Relaxed crystal structures

K2SO4 (Pnma), relaxed in HSE06:
{"group": "Pnma", "cell": {"a": 7.522, "b": 5.824, "c": 10.173}, "sites": [["K", "4c", 0.0057, 0.25, 0.2029], ["K", "4c", 0.3262, 0.25, 0.915], ["S", "4c", 0.27, 0.25, 0.5812], ["O", "4c", 0.1982, 0.25, 0.4454], ["O", "4c", 0.4653, 0.25, 0.5787], ["O", "8d", 0.205, 0.0426, 0.6502]]}

Ca2HfO4 (Pbam), relaxed in HSE06:
{"group": "Pbam", "cell": {"a": 5.708, "b": 9.879, "c": 3.264}, "sites": [["Ca", "4g", 0.0662, 0.3194, 0], ["Hf", "2b", 0, 0, 0.5], ["O", "4g", 0.2275, 0.044, 0], ["O", "4h", 0.1381, 0.8071, 0.5]]}

SrAl2O4 (Pnma), relaxed in HSE06:
{"group": "Pnma", "cell": {"a": 9.21, "b": 2.901, "c": 10.586}, "sites": [["Sr", "4c", 0.243, 0.25, 0.1577], ["Al", "4c", 0.0782, 0.25, 0.8991], ["Al", "4c", 0.0635, 0.25, 0.3937], ["O", "4c", 0.0694, 0.25, 0.5725], ["O", "4c", 0.2991, 0.25, 0.8567], ["O", "4c", 0.3901, 0.25, 0.515], ["O", "4c", 0.4741, 0.25, 0.2865]]}
